Relaxed structures from a DFT study of interstitial H near the interface of monoclinic ZrO2(001) on amorphous SiO2

They can include metastable forms and reference structures, such as a clean host or a free molecule. Learned potentials proposed many of the starting structures, and made any amorphous part.

A periodic cell (HO178Si39Zr50, charge -1), relaxed in r2SCAN:
268
Lattice="11.5549 0 0 0.1303 11.6515 0 0 0 26.6745" pbc="T T T"
O 10.611 1.853 0.101
O 0.56 4.126 0.052
O 2.91 8.717 0.097
O 8.027 8.917 0.105
O 3.493 11.422 0.062
O 1.192 6.81 0.205
O 6.221 4.204 0.3
O 2.802 2.301 0.49
O 9.753 5.354 0.54
O 0.604 9.391 0.5
O 7.516 0.27 0.617
Zr 5.743 11.495 0.679
O 5.483 7.071 0.781
Zr 3.553 6.828 1.001
Zr 10.09 9.086 0.992
Zr 0.81 2.256 1.247
Zr 7.835 4.529 1.237
Zr 9.203 0.795 1.406
Zr 4.782 3.22 1.394
Zr 0.151 5.637 1.599
Zr 2.441 10.189 1.56
Zr 6.877 8.048 1.677
O 1.218 0.328 1.788
O 8.389 2.715 1.805
O 3.662 4.923 1.763
O 5.922 9.814 1.891
O 10.751 7.43 2.027
O 5.513 1.463 2.361
O 10.21 10.784 2.411
O 7.809 6.217 2.469
O 0.921 3.816 2.561
O 3.321 8.445 2.587
O 8.698 8.733 2.735
O 10.912 1.758 2.76
O 6.351 4.044 2.832
O 1.746 6.327 2.819
O 3.909 11.059 2.783
O 3.554 2.87 3.235
O 10.419 5.171 3.244
O 8.199 0.568 3.294
O 1.256 9.822 3.277
O 5.935 7.649 3.511
Zr 0.221 0.012 3.695
Zr 7.207 2.322 3.719
Zr 2.652 4.654 3.744
Zr 9.582 7.039 3.748
Zr 4.886 9.437 3.782
Zr 4.006 1.069 4.045
Zr 8.743 10.396 4.119
Zr 10.948 3.392 4.183
Zr 6.377 5.739 4.191
Zr 1.796 8.012 4.158
O 1.957 0.78 4.441
O 8.933 3.07 4.519
O 4.369 5.422 4.502
O 6.719 10.114 4.48
O 11.333 7.604 4.603
O 5.901 1.34 5.047
O 1.314 3.677 5.131
O 8.282 5.99 5.137
O 10.631 10.654 5.075
O 3.674 8.331 5.189
O 11.252 1.489 5.377
O 6.665 3.817 5.411
O 2.099 6.134 5.446
O 9.043 8.459 5.408
O 4.423 10.822 5.378
O 3.614 2.088 5.923
O 1.371 9.075 5.94
O 10.575 4.438 5.985
O 8.346 11.403 5.953
O 6.003 6.654 6.079
Zr 6.333 11.051 6.349
Zr 1.603 1.75 6.351
Zr 8.543 4.092 6.398
Zr 3.962 6.41 6.437
Zr 10.944 8.688 6.405
Zr 5.353 2.778 6.749
Zr 9.978 0.424 6.755
Zr 0.776 5.112 6.832
Zr 7.761 7.409 6.831
Zr 3.129 9.743 6.797
O 9.034 2.254 7.146
O 6.772 9.198 7.132
O 2.173 11.552 7.101
O 4.414 4.581 7.192
O 11.433 6.928 7.288
O 6.236 1.069 7.678
O 10.96 10.364 7.701
O 1.649 3.389 7.757
O 8.632 5.706 7.805
O 4.021 8.03 7.81
O 0.101 1.292 8.011
O 7.071 3.655 8.034
O 4.826 10.602 7.983
O 2.472 5.959 8.097
O 9.432 8.252 8.09
O 8.884 0.093 8.563
O 4.282 2.451 8.574
O 1.998 9.374 8.554
O 11.228 4.759 8.656
O 6.696 7.091 8.727
Zr 7.968 1.904 8.961
Zr 5.706 8.884 9.009
Zr 1.083 11.213 8.975
Zr 3.341 4.246 9.054
Zr 10.307 6.575 9.159
Zr 4.728 0.62 9.349
Zr 0.143 2.939 9.444
Zr 9.457 9.922 9.421
Zr 7.153 5.258 9.495
Zr 2.502 7.623 9.521
O 2.713 0.232 9.742
O 7.452 9.607 9.759
O 9.697 2.514 9.87
O 5.127 4.916 9.94
O 0.533 7.147 10.004
O 6.629 0.868 10.273
O 11.341 10.211 10.299
O 2.031 3.2 10.37
O 8.995 5.497 10.46
O 4.444 7.803 10.452
O 0.442 0.999 10.648
O 7.389 3.345 10.593
O 5.179 10.312 10.58
O 2.847 5.647 10.715
O 9.775 8.005 10.813
O 4.337 1.625 11.136
O 2.12 8.917 11.177
O 9.029 11.032 11.191
O 11.332 3.964 11.294
Zr 2.32 1.206 11.62
O 6.733 6.16 11.608
Zr 9.247 3.612 11.704
Zr 4.737 5.948 11.731
Zr 7.098 10.533 11.675
Zr 0.114 8.333 11.816
Zr 6.208 2.225 11.881
Zr 3.88 9.535 11.979
Zr 10.794 11.624 11.981
Zr 1.545 4.629 12.108
Zr 8.481 7.079 12.441
O 7.558 8.803 12.421
O 3.042 11.222 12.434
O 5.035 3.852 12.622
O 9.786 1.816 12.661
O 1.475 6.959 12.696
O 11.087 9.891 12.844
O 7.161 0.652 12.861
O 2.548 2.906 12.933
O 7.744 2.921 13.104
O 4.036 7.763 13.082
O 9.376 4.994 13.163
O 5.489 10.554 13.174
O 0.696 0.622 13.277
O 10.562 7.103 13.265
O 3.3 5.444 13.371
Si 4.01 3.063 13.633
Si 8.455 1.433 13.693
O 4.737 1.547 13.705
O 0.437 4.81 13.719
Si 2.748 6.94 13.685
H 9.109 0.071 13.918
Si 10.632 5.608 14.004
Si 5.092 0.017 14.32
O 1.667 9.877 14.366
O 8.168 7.012 14.455
Si 0.924 11.357 14.59
O 3.883 3.526 15.134
O 2.378 7.463 15.181
O 4.061 11.014 15.212
O 8.231 1.798 15.336
O 11.04 11.078 15.298
O 6.218 0.274 15.433
O 10.452 5.376 15.603
Si 1.676 8.853 15.641
O 9.13 9.173 15.633
O 1.68 0.419 15.769
Si 8.366 7.742 15.86
O 0.133 8.661 16.072
Si 10.52 9.802 16.142
Si 6.952 1.446 16.265
Si 3.012 11.179 16.406
O 5.987 2.756 16.526
O 6.917 7.95 16.532
Si 4.599 3.599 16.563
O 2.488 9.676 16.798
O 4.749 5.183 16.862
Si 10.365 5.869 17.133
O 9.181 6.965 17.068
O 3.512 2.985 17.586
O 0.228 6.515 17.576
O 3.496 0.309 17.672
O 7.237 0.809 17.742
O 4.675 7.762 17.709
O 10.342 10.288 17.659
Si 6.175 8.401 17.871
Si 4.26 6.215 18.013
O 6.372 9.995 17.964
O 10.112 4.729 18.307
O 2.686 6.116 18.3
Si 3.096 1.689 18.435
O 1.514 1.659 18.738
Si 1.21 6.436 18.846
Si 7.077 11.22 18.76
Si 10.119 10.703 19.183
O 5.072 5.728 19.325
O 6.725 7.786 19.288
O 8.516 10.841 19.439
O 10.792 0.42 19.49
O 1.212 7.833 19.643
O 3.973 1.776 19.776
Si 10.819 4.423 19.765
O 0.651 5.268 19.822
Si 0.389 1.474 19.892
O 5.987 11.537 19.918
O 11.175 2.878 20.044
Si 6.224 6.505 20.136
O 10.786 9.559 20.128
O 7.47 5.525 20.393
O 1.823 10.208 20.506
Si 0.698 9.026 20.574
Si 4.834 0.818 20.74
O 9.872 4.856 21.012
O 1.18 0.992 21.249
O 5.832 1.755 21.59
Si 8.399 5.036 21.62
O 5.542 6.882 21.571
Si 2.215 11.329 21.628
O 3.821 11.643 21.589
O 5.276 4.26 22.057
O 0.594 8.551 22.125
O 7.789 3.616 22.189
Si 6.279 3.043 22.431
Si 5.099 5.761 22.654
O 8.375 6.2 22.774
O 1.75 10.699 23.073
O 3.604 5.887 23.192
Si 0.784 9.421 23.475
O 6.072 5.891 23.944
O 6.097 2.532 23.965
O 10.906 9.91 24.019
Si 7.479 6.646 24.07
O 7.227 8.221 24.31
O 10.229 0.706 24.393
O 1.726 4.737 24.413
O 11.366 3 24.475
O 8.396 10.479 24.543
O 3.567 1.46 24.634
Si 3.242 5.218 24.635
O 1.374 8.485 24.653
O 10.799 5.519 24.815
Si 9.92 10.859 24.861
Si 4.838 2.466 24.959
O 4.162 3.926 24.998
Si 0.351 4.388 25.121
Si 11.211 1.618 25.258
Si 7.381 9.483 25.341
O 8.232 6.068 25.39
O 1.152 1.047 25.688
O 3.472 6.256 25.796
Si 9.787 6.255 25.84
O 6.045 10.274 25.752
Si 2.782 1.097 26.014
O 10.231 7.77 26.057
Si 1.41 8.295 26.253
O 5.272 1.861 26.414
O 10.069 10.856 26.478

A periodic cell (HO178Si39Zr50, net moment 1 μB), relaxed in r2SCAN:
268
Lattice="11.5549 0 0 0.1303 11.6515 0 0 0 26.6745" pbc="T T T"
O 10.6 1.865 0.105
O 0.56 4.129 0.051
O 2.904 8.715 0.09
O 8.024 8.918 0.107
O 3.48 11.42 0.061
O 1.187 6.81 0.201
O 6.215 4.198 0.3
O 2.796 2.299 0.493
O 9.751 5.356 0.546
O 0.6 9.393 0.494
O 7.507 0.276 0.62
Zr 5.735 11.493 0.672
O 5.486 7.065 0.782
Zr 3.553 6.828 0.987
Zr 10.088 9.088 0.988
Zr 0.803 2.259 1.243
Zr 7.829 4.53 1.233
Zr 9.197 0.797 1.403
Zr 4.774 3.22 1.388
Zr 0.148 5.639 1.595
Zr 2.435 10.189 1.551
Zr 6.877 8.048 1.674
O 1.208 0.326 1.788
O 8.383 2.719 1.813
O 3.654 4.924 1.762
O 5.922 9.812 1.893
O 10.75 7.432 2.032
O 5.511 1.468 2.368
O 10.205 10.787 2.416
O 7.81 6.216 2.477
O 0.916 3.819 2.561
O 3.318 8.447 2.582
O 8.695 8.734 2.736
O 10.907 1.762 2.762
O 6.347 4.05 2.832
O 1.74 6.33 2.819
O 3.906 11.062 2.778
O 3.551 2.872 3.238
O 8.192 0.568 3.296
O 10.417 5.171 3.252
O 1.252 9.822 3.277
O 5.935 7.649 3.512
Zr 0.215 0.011 3.687
Zr 7.202 2.323 3.713
Zr 2.65 4.656 3.734
Zr 9.579 7.037 3.745
Zr 4.884 9.435 3.77
Zr 4.006 1.069 4.038
Zr 1.791 8.013 4.147
Zr 8.741 10.395 4.112
Zr 10.944 3.392 4.178
Zr 6.378 5.74 4.188
O 1.955 0.784 4.438
O 8.93 3.065 4.532
O 4.367 5.43 4.498
O 6.717 10.111 4.486
O 11.329 7.603 4.607
O 5.901 1.337 5.057
O 1.309 3.674 5.131
O 10.626 10.65 5.075
O 8.283 5.985 5.156
O 3.67 8.327 5.185
O 11.247 1.484 5.376
O 6.661 3.816 5.409
O 2.092 6.13 5.446
O 9.038 8.457 5.411
O 4.42 10.818 5.374
O 3.614 2.084 5.926
O 1.37 9.071 5.942
O 10.574 4.429 6.002
O 8.343 11.408 5.954
O 6.003 6.659 6.085
Zr 1.604 1.752 6.331
Zr 6.333 11.052 6.338
Zr 8.54 4.083 6.398
Zr 3.962 6.413 6.42
Zr 10.941 8.689 6.395
Zr 9.97 0.428 6.746
Zr 5.355 2.78 6.742
Zr 0.772 5.115 6.822
Zr 7.76 7.407 6.834
Zr 3.131 9.741 6.778
O 6.786 9.206 7.146
O 2.17 11.549 7.091
O 9.029 2.25 7.164
O 4.404 4.578 7.177
O 11.419 6.921 7.293
O 6.241 1.068 7.698
O 10.954 10.371 7.696
O 1.65 3.396 7.757
O 8.642 5.7 7.845
O 4.025 8.034 7.808
O 0.107 1.298 8.004
O 7.066 3.659 8.024
O 4.827 10.604 7.978
O 2.472 5.967 8.09
O 9.431 8.255 8.091
O 2.002 9.375 8.548
O 8.871 0.087 8.572
O 4.289 2.458 8.578
O 11.233 4.758 8.687
O 6.704 7.103 8.733
Zr 1.09 11.209 8.945
Zr 7.938 1.888 8.964
Zr 3.356 4.255 9.034
Zr 5.71 8.885 9.001
Zr 10.3 6.568 9.151
Zr 4.727 0.615 9.334
Zr 0.18 2.93 9.416
Zr 9.453 9.921 9.405
Zr 7.172 5.255 9.5
Zr 2.512 7.623 9.492
O 2.716 0.242 9.731
O 9.71 2.513 9.845
O 7.457 9.596 9.799
O 5.121 4.978 9.913
O 0.529 7.163 9.983
O 6.624 0.809 10.313
O 11.343 10.202 10.276
O 2.048 3.199 10.364
O 4.433 7.812 10.452
O 0.445 0.995 10.629
O 7.293 3.388 10.554
O 9.017 5.48 10.569
O 5.181 10.308 10.579
O 2.83 5.649 10.708
O 9.761 8.011 10.8
O 4.354 1.627 11.13
O 2.112 8.921 11.169
O 9.035 11.058 11.202
O 11.339 3.879 11.342
Zr 2.328 1.21 11.605
Zr 9.245 3.513 11.59
O 6.731 6.206 11.625
Zr 4.727 5.964 11.709
Zr 7.106 10.568 11.666
Zr 0.128 8.316 11.766
Zr 6.202 2.211 11.855
Zr 10.829 11.601 11.935
Zr 3.873 9.536 11.965
Zr 1.557 4.608 12.083
Zr 8.453 7.133 12.398
O 3.051 11.23 12.417
O 7.597 8.853 12.469
O 5.043 3.878 12.575
O 1.453 6.956 12.684
O 11.046 9.867 12.794
O 2.571 2.901 12.927
O 7.257 0.661 12.986
O 9.71 1.614 12.957
O 4.013 7.781 13.091
O 0.703 0.616 13.246
O 7.663 3.099 13.206
O 10.53 6.964 13.175
O 5.498 10.598 13.164
O 9.422 4.774 13.421
O 3.293 5.45 13.353
Si 4.036 3.096 13.608
O 4.796 1.587 13.685
Si 8.294 1.686 13.749
Si 2.728 6.941 13.674
O 0.503 4.783 13.756
H 8.699 4.507 14.012
Si 10.742 5.604 14.08
Si 5.051 0.043 14.312
O 1.6 9.883 14.345
O 8.187 6.926 14.443
Si 0.845 11.355 14.566
O 3.937 3.547 15.114
O 3.936 11.12 15.133
O 10.885 11.089 15.136
O 2.308 7.456 15.161
O 8.218 1.669 15.38
O 6.138 0.238 15.484
Si 1.627 8.857 15.619
O 9.071 9.148 15.589
O 10.564 5.448 15.674
O 1.524 0.369 15.823
Si 8.333 7.706 15.839
O 11.631 8.715 16.051
Si 10.44 9.838 16.079
Si 6.896 1.375 16.328
Si 2.936 11.184 16.382
O 6.01 2.737 16.532
O 6.878 7.91 16.493
Si 4.614 3.587 16.564
O 2.485 9.654 16.756
O 4.779 5.161 16.882
O 9.151 6.965 17.067
Si 10.387 5.938 17.208
O 3.456 0.291 17.638
O 3.515 2.953 17.556
O 10.274 10.402 17.569
O 0.202 6.645 17.689
O 4.666 7.734 17.724
O 7.219 0.76 17.788
Si 6.175 8.354 17.865
Si 4.258 6.185 18.03
O 6.401 9.944 17.976
O 10.135 4.765 18.334
O 2.677 6.065 18.273
Si 3.101 1.669 18.427
O 1.526 1.666 18.758
Si 7.088 11.155 18.808
Si 1.246 6.446 18.902
Si 10.141 10.698 19.139
O 5.057 5.699 19.348
O 6.747 7.722 19.261
O 10.813 0.403 19.495
O 8.543 10.798 19.459
O 4.022 1.734 19.736
O 1.36 7.816 19.729
Si 10.834 4.429 19.795
Si 0.395 1.475 19.906
O 0.671 5.265 19.85
O 11.168 2.875 20.037
O 10.858 9.503 19.976
O 5.995 11.466 19.959
Si 6.232 6.465 20.141
O 7.477 5.484 20.399
O 1.842 10.241 20.516
Si 0.745 9.036 20.565
Si 4.855 0.798 20.748
O 9.886 4.855 21.039
O 1.181 1.011 21.269
O 3.696 0.02 21.615
O 5.865 1.751 21.563
Si 8.406 5.022 21.64
O 5.562 6.867 21.573
Si 2.222 11.353 21.652
O 5.29 4.249 22.059
O 0.554 8.604 22.117
O 7.804 3.603 22.214
Si 6.291 3.03 22.433
Si 5.106 5.749 22.657
O 8.37 6.196 22.782
O 1.75 10.715 23.09
O 3.607 5.876 23.182
Si 0.774 9.443 23.482
O 6.084 2.504 23.958
O 6.068 5.884 23.954
O 10.901 9.93 24.039
Si 7.473 6.643 24.077
O 7.223 8.218 24.314
O 10.207 0.721 24.401
O 1.721 4.743 24.407
O 11.361 3.006 24.472
O 8.386 10.483 24.548
O 3.552 1.455 24.633
Si 3.24 5.213 24.626
O 1.363 8.487 24.644
O 10.794 5.523 24.817
Si 9.905 10.873 24.87
Si 4.826 2.455 24.954
O 4.157 3.918 24.994
Si 0.348 4.393 25.118
Si 11.197 1.629 25.26
Si 7.375 9.481 25.341
O 8.226 6.067 25.401
O 1.137 1.054 25.697
O 3.473 6.252 25.788
Si 9.783 6.255 25.844
O 6.036 10.269 25.757
Si 2.768 1.095 26.014
O 10.227 7.771 26.062
Si 1.403 8.294 26.245
O 5.26 1.854 26.413
O 10.056 10.867 26.489

A periodic cell (HO178Si39Zr50, net moment 1 μB), relaxed in r2SCAN:
268
Lattice="11.5549 0 0 0.1303 11.6515 0 0 0 26.6745" pbc="T T T"
O 10.614 1.855 0.102
O 0.567 4.124 0.051
O 2.917 8.712 0.09
O 8.036 8.918 0.106
O 3.496 11.419 0.063
O 1.197 6.808 0.202
O 6.231 4.197 0.306
O 2.812 2.299 0.494
O 9.763 5.354 0.543
O 0.614 9.39 0.493
O 7.522 0.276 0.614
Zr 5.751 11.493 0.672
O 5.496 7.07 0.778
Zr 3.566 6.826 0.991
Zr 10.102 9.085 0.985
Zr 0.817 2.256 1.241
Zr 7.847 4.528 1.236
Zr 9.21 0.793 1.399
Zr 4.788 3.216 1.389
Zr 2.45 10.185 1.549
Zr 0.16 5.636 1.592
Zr 6.89 8.046 1.671
O 1.225 0.324 1.788
O 8.401 2.717 1.818
O 3.675 4.923 1.77
O 5.938 9.813 1.898
O 10.764 7.429 2.031
O 5.524 1.466 2.368
O 10.219 10.785 2.412
O 7.821 6.216 2.473
O 0.93 3.816 2.559
O 3.332 8.445 2.584
O 8.709 8.731 2.736
O 10.922 1.758 2.762
O 6.365 4.046 2.84
O 1.754 6.326 2.82
O 3.919 11.057 2.782
O 3.561 2.866 3.236
O 10.423 5.165 3.245
O 8.201 0.562 3.289
O 1.264 9.817 3.273
O 5.944 7.643 3.51
Zr 0.232 0.008 3.685
Zr 7.218 2.319 3.716
Zr 2.664 4.652 3.735
Zr 9.592 7.034 3.741
Zr 4.899 9.433 3.773
Zr 4.019 1.067 4.038
Zr 1.806 8.01 4.146
Zr 8.755 10.395 4.108
Zr 10.958 3.39 4.175
Zr 6.388 5.738 4.187
O 1.97 0.776 4.443
O 8.946 3.051 4.543
O 4.381 5.418 4.511
O 6.733 10.103 4.492
O 11.344 7.597 4.607
O 5.912 1.335 5.056
O 1.321 3.671 5.131
O 8.292 5.984 5.145
O 10.638 10.648 5.07
O 3.683 8.322 5.188
O 11.264 1.483 5.378
O 6.678 3.812 5.422
O 2.107 6.126 5.45
O 9.053 8.455 5.412
O 4.437 10.814 5.38
O 3.626 2.088 5.924
O 1.384 9.073 5.936
O 8.357 11.422 5.946
O 10.586 4.441 5.989
O 6.015 6.658 6.087
Zr 1.618 1.747 6.336
Zr 6.35 11.05 6.341
Zr 8.558 4.09 6.398
Zr 3.974 6.408 6.429
Zr 10.958 8.687 6.393
Zr 9.99 0.424 6.74
Zr 5.365 2.773 6.745
Zr 0.787 5.107 6.821
Zr 7.773 7.408 6.825
Zr 3.145 9.734 6.781
O 2.19 11.547 7.099
O 9.076 2.27 7.194
O 4.427 4.578 7.197
O 6.799 9.204 7.152
O 11.439 6.921 7.297
O 6.255 1.067 7.695
O 10.967 10.371 7.685
O 1.66 3.391 7.756
O 8.643 5.708 7.82
O 4.038 8.03 7.815
O 0.118 1.29 8.009
O 7.087 3.65 8.046
O 4.84 10.6 7.985
O 2.482 5.96 8.097
O 9.446 8.254 8.091
O 2.006 9.365 8.543
O 8.879 0.083 8.554
O 4.293 2.444 8.577
O 11.227 4.744 8.674
O 6.715 7.093 8.744
Zr 1.107 11.203 8.95
Zr 7.982 1.892 8.966
Zr 3.352 4.243 9.041
Zr 5.725 8.888 9.014
Zr 10.322 6.574 9.143
Zr 4.739 0.606 9.335
Zr 0.159 2.923 9.427
Zr 9.456 9.925 9.396
Zr 7.156 5.254 9.49
Zr 2.52 7.623 9.507
O 2.732 0.228 9.746
O 7.463 9.618 9.788
O 5.143 4.915 9.938
O 9.721 2.433 9.96
O 0.543 7.155 9.998
O 6.628 0.858 10.306
O 11.335 10.215 10.265
O 2.026 3.204 10.365
O 9.022 5.443 10.48
O 4.452 7.806 10.458
O 0.469 0.995 10.627
O 7.409 3.322 10.594
O 5.195 10.319 10.589
O 2.865 5.643 10.706
O 9.774 7.981 10.813
O 4.34 1.652 11.126
O 2.125 8.946 11.163
O 9.03 11.074 11.185
O 11.334 3.918 11.326
Zr 2.327 1.216 11.616
O 6.754 6.147 11.606
Zr 9.285 3.66 11.673
Zr 4.746 5.969 11.72
Zr 7.128 10.552 11.698
Zr 6.162 2.245 11.845
Zr 0.118 8.339 11.789
Zr 10.686 0 11.915
Zr 3.88 9.551 11.971
Zr 1.563 4.642 12.101
Zr 8.487 7.073 12.448
O 7.525 8.778 12.393
O 3.061 11.246 12.44
O 5.018 3.881 12.589
O 1.485 6.962 12.643
O 11.06 9.93 12.777
O 7.224 0.74 12.944
O 9.682 1.679 12.914
O 2.55 2.921 12.934
O 7.657 3.133 13.127
O 4.023 7.794 13.093
O 0.69 0.645 13.242
O 9.44 4.984 13.18
O 5.512 10.615 13.172
O 10.579 7.129 13.27
O 3.303 5.465 13.364
Si 4.01 3.108 13.63
O 4.764 1.598 13.69
Si 8.273 1.754 13.731
O 0.483 4.846 13.727
Si 2.732 6.958 13.669
H 8.574 10.406 13.743
Si 10.678 5.64 14.02
Si 5.045 0.057 14.316
O 1.587 9.894 14.339
O 8.181 7.026 14.456
Si 0.838 11.37 14.556
O 3.905 3.556 15.134
O 2.298 7.476 15.149
O 3.947 11.108 15.141
O 10.887 11.108 15.15
O 8.2 1.716 15.355
O 6.142 0.267 15.472
O 10.496 5.421 15.617
Si 1.619 8.874 15.62
O 9.063 9.2 15.679
O 1.535 0.388 15.8
Si 8.341 7.738 15.879
O 11.632 8.74 16.075
Si 10.456 9.873 16.121
Si 6.892 1.408 16.318
Si 2.935 11.198 16.379
O 5.991 2.756 16.535
O 6.882 7.914 16.531
Si 4.599 3.609 16.578
O 2.479 9.672 16.754
O 4.772 5.184 16.885
O 9.169 6.97 17.073
Si 10.381 5.904 17.153
O 3.452 0.317 17.63
O 3.506 2.981 17.579
O 0.217 6.594 17.61
O 10.334 10.457 17.605
O 4.657 7.762 17.729
O 7.225 0.785 17.773
Si 6.163 8.383 17.882
Si 4.253 6.212 18.031
O 6.388 9.975 17.966
O 10.136 4.749 18.306
O 2.675 6.09 18.27
Si 3.089 1.685 18.433
O 1.513 1.665 18.761
Si 7.083 11.184 18.794
Si 1.226 6.461 18.859
Si 10.137 10.733 19.171
O 6.723 7.77 19.291
O 5.05 5.73 19.352
O 8.532 10.82 19.449
O 10.791 0.44 19.552
O 4.002 1.744 19.747
O 1.305 7.85 19.663
Si 10.83 4.447 19.775
O 0.654 5.301 19.833
Si 0.397 1.497 19.928
O 5.993 11.495 19.947
O 10.831 9.537 20.023
O 11.188 2.905 20.056
Si 6.22 6.496 20.151
O 7.464 5.512 20.397
O 1.831 10.251 20.51
Si 0.731 9.047 20.556
Si 4.848 0.808 20.748
O 9.874 4.876 21.013
O 1.196 1.025 21.282
O 3.7 0.013 21.614
O 5.854 1.761 21.567
Si 8.401 5.037 21.626
O 5.553 6.883 21.588
Si 2.224 11.354 21.65
O 5.289 4.259 22.063
O 0.581 8.587 22.107
O 7.802 3.614 22.196
Si 6.292 3.04 22.429
Si 5.107 5.757 22.666
O 8.372 6.202 22.778
O 1.754 10.709 23.086
O 3.608 5.88 23.194
Si 0.785 9.43 23.473
O 6.1 2.514 23.957
O 6.074 5.886 23.96
O 10.908 9.911 24.027
Si 7.48 6.643 24.076
O 7.231 8.218 24.315
O 10.23 0.707 24.395
O 1.732 4.726 24.412
O 11.364 3.001 24.473
O 8.398 10.481 24.546
O 3.571 1.453 24.633
Si 3.248 5.206 24.633
O 1.375 8.481 24.642
O 10.807 5.522 24.815
Si 9.921 10.861 24.863
Si 4.844 2.455 24.954
O 4.171 3.917 25.002
Si 0.355 4.386 25.117
Si 11.212 1.62 25.258
Si 7.387 9.481 25.34
O 8.238 6.067 25.397
O 1.154 1.055 25.697
O 3.477 6.242 25.798
Si 9.794 6.254 25.84
O 6.049 10.268 25.758
Si 2.786 1.095 26.014
O 10.239 7.769 26.06
Si 1.416 8.291 26.243
O 5.278 1.853 26.413
O 10.072 10.858 26.482
